Relaxed structures from a DFT study of CH4 adsorbed on Si-terminated tetragonal MoSi2(112) precovered with 14.5 O per nm²

They can include metastable forms and reference structures, such as a clean host or a free molecule. Learned potentials proposed many of the starting structures, and made any amorphous part.

A slab (CH4Mo24O18Si60), relaxed in rev-vdW-DF2 with the first 48 atoms held:
107
Lattice="12.8556 0 0 -3.222 9.6417 0 0 0 25" pbc="T T F"
Si 3.178 3.18 6
Si 9.606 3.18 6
Si -0.039 6.394 6
Si 6.389 6.394 6
Si 3.172 9.608 6
Si 9.6 9.608 6
Si 5.609 2.397 6.673
Si 12.036 2.397 6.673
Si 2.392 5.611 6.673
Si 8.82 5.611 6.673
Si -0.825 8.825 6.673
Si 5.603 8.825 6.673
Mo 1.581 1.583 7.321
Mo 8.009 1.583 7.321
Mo 4.793 4.797 7.321
Mo 11.22 4.797 7.321
Mo 1.576 8.011 7.321
Mo 8.004 8.011 7.321
Si 3.982 0.769 7.968
Si 10.41 0.769 7.968
Si 0.765 3.983 7.968
Si 7.193 3.983 7.968
Si 3.977 7.197 7.968
Si 10.404 7.197 7.968
Si 3.196 3.199 8.641
Si 9.624 3.199 8.641
Si -0.02 6.413 8.641
Si 6.407 6.413 8.641
Si 3.191 9.627 8.641
Si 9.619 9.627 8.641
Mo 5.597 2.385 9.289
Mo 12.024 2.385 9.289
Mo 2.38 5.599 9.289
Mo 8.808 5.599 9.289
Mo -0.836 8.813 9.289
Mo 5.591 8.813 9.289
Si 1.57 1.571 9.937
Si 7.997 1.571 9.937
Si 4.781 4.785 9.937
Si 11.209 4.785 9.937
Si 1.564 7.999 9.937
Si 7.992 7.999 9.937
Si 4 0.787 10.609
Si 10.428 0.787 10.609
Si 0.784 4.001 10.609
Si 7.212 4.001 10.609
Si 3.995 7.215 10.609
Si 10.423 7.215 10.609
Mo 3.201 3.207 11.178
Mo -0.034 6.433 11.182
Mo 6.372 6.42 11.202
Mo 3.207 9.616 11.235
Mo 9.636 9.613 11.176
Mo 9.627 3.181 11.347
Si -0.757 2.315 11.956
Si 5.573 2.406 12.006
Si 2.378 5.575 11.956
Si 8.723 5.633 11.996
Si 5.618 8.733 12.088
Si -0.826 8.819 12.18
Si 8.17 1.425 12.494
Si 1.717 1.683 12.499
Si -1.559 4.899 12.515
Si 4.819 4.909 12.539
Si 8.097 8.047 12.46
Si 1.594 8.128 12.56
Mo 0.775 3.989 13.07
Mo 10.368 7.21 13.126
Mo 10.611 0.67 13.187
Mo 4.056 0.826 13.21
Mo 7.12 4.028 13.204
Mo 3.844 7.229 13.262
Si 9.589 3.074 13.926
O 8.067 2.167 14.061
O 12.454 0.718 14.593
O 0.397 5.505 14.619
Si 2.102 5.775 14.559
Si -2.502 9.119 14.595
Si -0.278 2.425 14.73
O 8.864 4.335 14.725
Si 5.391 8.649 14.671
O 10.858 2.559 14.894
O 3.762 2.652 14.913
Si -0.986 6.469 14.997
O 5.397 7.018 15.021
O 6.653 9.539 15.012
Si 2.194 3.339 15.09
Si 5.412 3.261 15.098
Si 6.447 5.671 15.096
Si 9.325 5.949 15.051
O 3.851 9.089 15.077
Si 5.72 0.483 15.191
Si 0.204 9.086 15.389
O 1.879 0.072 15.612
O 7.841 6.323 15.749
O 6.116 1.96 15.828
O 2.609 4.795 15.816
O -0.051 7.53 15.846
O 0.889 2.65 15.941
O 10.709 5.771 16.009
O 5.59 4.607 16.069
O 1.48 9.496 16.358
H 8.447 8.877 16.951
H 9.884 8.085 17.706
C 9.117 8.861 17.822
H -0.035 0.198 17.939
H 8.518 8.634 18.712

A slab (CH4Mo24O18Si60), relaxed in rev-vdW-DF2 with the first 48 atoms held:
107
Lattice="12.8556 0 0 -3.222 9.6417 0 0 0 25" pbc="T T F"
Si 3.178 3.18 6
Si 9.606 3.18 6
Si -0.039 6.394 6
Si 6.389 6.394 6
Si 3.172 9.608 6
Si 9.6 9.608 6
Si 5.609 2.397 6.673
Si 12.036 2.397 6.673
Si 2.392 5.611 6.673
Si 8.82 5.611 6.673
Si -0.825 8.825 6.673
Si 5.603 8.825 6.673
Mo 1.581 1.583 7.321
Mo 8.009 1.583 7.321
Mo 4.793 4.797 7.321
Mo 11.22 4.797 7.321
Mo 1.576 8.011 7.321
Mo 8.004 8.011 7.321
Si 3.982 0.769 7.968
Si 10.41 0.769 7.968
Si 0.765 3.983 7.968
Si 7.193 3.983 7.968
Si 3.977 7.197 7.968
Si 10.404 7.197 7.968
Si 3.196 3.199 8.641
Si 9.624 3.199 8.641
Si -0.02 6.413 8.641
Si 6.407 6.413 8.641
Si 3.191 9.627 8.641
Si 9.619 9.627 8.641
Mo 5.597 2.385 9.289
Mo 12.024 2.385 9.289
Mo 2.38 5.599 9.289
Mo 8.808 5.599 9.289
Mo -0.836 8.813 9.289
Mo 5.591 8.813 9.289
Si 1.57 1.571 9.937
Si 7.997 1.571 9.937
Si 4.781 4.785 9.937
Si 11.209 4.785 9.937
Si 1.564 7.999 9.937
Si 7.992 7.999 9.937
Si 4 0.787 10.609
Si 10.428 0.787 10.609
Si 0.784 4.001 10.609
Si 7.212 4.001 10.609
Si 3.995 7.215 10.609
Si 10.423 7.215 10.609
Mo 3.201 3.207 11.178
Mo -0.034 6.433 11.182
Mo 6.372 6.421 11.202
Mo 3.207 9.616 11.235
Mo 9.636 9.613 11.176
Mo 9.627 3.181 11.347
Si -0.757 2.315 11.956
Si 5.573 2.406 12.006
Si 2.377 5.575 11.956
Si 8.723 5.633 11.996
Si 5.618 8.733 12.088
Si -0.826 8.819 12.181
Si 8.17 1.425 12.494
Si 1.717 1.683 12.499
Si -1.559 4.899 12.515
Si 4.819 4.909 12.539
Si 8.097 8.047 12.46
Si 1.594 8.128 12.56
Mo 0.775 3.989 13.07
Mo 10.368 7.21 13.126
Mo 10.611 0.67 13.187
Mo 4.056 0.826 13.21
Mo 7.12 4.029 13.204
Mo 3.844 7.229 13.262
Si 9.589 3.074 13.926
O 8.067 2.167 14.061
O 12.454 0.718 14.593
O 0.397 5.505 14.619
Si 2.102 5.775 14.559
Si -2.501 9.119 14.594
Si -0.278 2.425 14.73
O 8.864 4.335 14.725
Si 5.39 8.649 14.671
O 10.858 2.559 14.894
O 3.762 2.652 14.913
Si -0.986 6.469 14.997
O 5.397 7.018 15.021
O 6.652 9.539 15.012
Si 2.194 3.339 15.09
Si 5.412 3.261 15.098
Si 6.447 5.671 15.096
Si 9.325 5.949 15.051
O 3.851 9.089 15.077
Si 5.719 0.483 15.191
Si 0.204 9.086 15.389
O 1.879 0.072 15.613
O 7.841 6.323 15.749
O 6.116 1.96 15.829
O 2.608 4.795 15.816
O -0.051 7.53 15.846
O 0.889 2.65 15.941
O 10.709 5.771 16.009
O 5.59 4.607 16.07
O 1.479 9.496 16.358
H 8.434 8.894 16.953
H 9.87 8.091 17.698
C 9.106 8.869 17.822
H -0.041 0.203 17.945
H 8.51 8.637 18.713

A slab (CH4Mo24O18Si60), relaxed in rev-vdW-DF2 with the first 48 atoms held:
107
Lattice="12.8556 0 0 -3.222 9.6417 0 0 0 25" pbc="T T F"
Si 3.178 3.18 6
Si 9.606 3.18 6
Si -0.039 6.394 6
Si 6.389 6.394 6
Si 3.172 9.608 6
Si 9.6 9.608 6
Si 5.609 2.397 6.673
Si 12.036 2.397 6.673
Si 2.392 5.611 6.673
Si 8.82 5.611 6.673
Si -0.825 8.825 6.673
Si 5.603 8.825 6.673
Mo 1.581 1.583 7.321
Mo 8.009 1.583 7.321
Mo 4.793 4.797 7.321
Mo 11.22 4.797 7.321
Mo 1.576 8.011 7.321
Mo 8.004 8.011 7.321
Si 3.982 0.769 7.968
Si 10.41 0.769 7.968
Si 0.765 3.983 7.968
Si 7.193 3.983 7.968
Si 3.977 7.197 7.968
Si 10.404 7.197 7.968
Si 3.196 3.199 8.641
Si 9.624 3.199 8.641
Si -0.02 6.413 8.641
Si 6.407 6.413 8.641
Si 3.191 9.627 8.641
Si 9.619 9.627 8.641
Mo 5.597 2.385 9.289
Mo 12.024 2.385 9.289
Mo 2.38 5.599 9.289
Mo 8.808 5.599 9.289
Mo -0.836 8.813 9.289
Mo 5.591 8.813 9.289
Si 1.57 1.571 9.937
Si 7.997 1.571 9.937
Si 4.781 4.785 9.937
Si 11.209 4.785 9.937
Si 1.564 7.999 9.937
Si 7.992 7.999 9.937
Si 4 0.787 10.609
Si 10.428 0.787 10.609
Si 0.784 4.001 10.609
Si 7.212 4.001 10.609
Si 3.995 7.215 10.609
Si 10.423 7.215 10.609
Mo 3.202 3.207 11.179
Mo -0.033 6.433 11.182
Mo 6.372 6.421 11.202
Mo 3.207 9.617 11.235
Mo 9.636 9.612 11.176
Mo 9.626 3.181 11.346
Si -0.755 2.314 11.955
Si 5.573 2.407 12.008
Si 2.378 5.575 11.956
Si 8.723 5.634 11.995
Si 5.618 8.733 12.09
Si -0.826 8.819 12.184
Si 8.169 1.426 12.494
Si 1.719 1.681 12.503
Si -1.559 4.898 12.515
Si 4.819 4.91 12.54
Si 8.096 8.049 12.46
Si 1.594 8.128 12.56
Mo 0.776 3.988 13.068
Mo 10.368 7.21 13.125
Mo 10.611 0.673 13.187
Mo 4.055 0.825 13.211
Mo 7.12 4.032 13.204
Mo 3.844 7.23 13.263
Si 9.588 3.076 13.924
O 8.066 2.169 14.061
O 12.45 0.713 14.6
O 0.397 5.5 14.618
Si 2.1 5.778 14.56
Si -2.502 9.118 14.589
Si -0.276 2.422 14.727
O 8.864 4.339 14.722
Si 5.387 8.651 14.678
O 10.861 2.56 14.882
O 3.762 2.655 14.912
Si -0.983 6.47 14.994
O 5.398 7.02 15.024
O 6.649 9.543 15.011
Si 2.196 3.341 15.089
Si 5.411 3.265 15.096
Si 6.451 5.675 15.1
Si 9.328 5.951 15.052
O 3.847 9.09 15.084
Si 5.714 0.484 15.194
Si 0.193 9.094 15.394
O 1.858 0.051 15.64
O 6.113 1.963 15.826
O 2.609 4.797 15.815
O 7.846 6.328 15.752
O -0.038 7.529 15.833
O 0.892 2.649 15.937
O 10.713 5.773 16.009
O 5.595 4.608 16.071
O 1.47 9.506 16.362
H 8.25 2.676 17.275
H 9.676 1.6 17.393
H 9.855 3.354 17.708
C 9.188 2.489 17.813
H 8.969 2.323 18.874
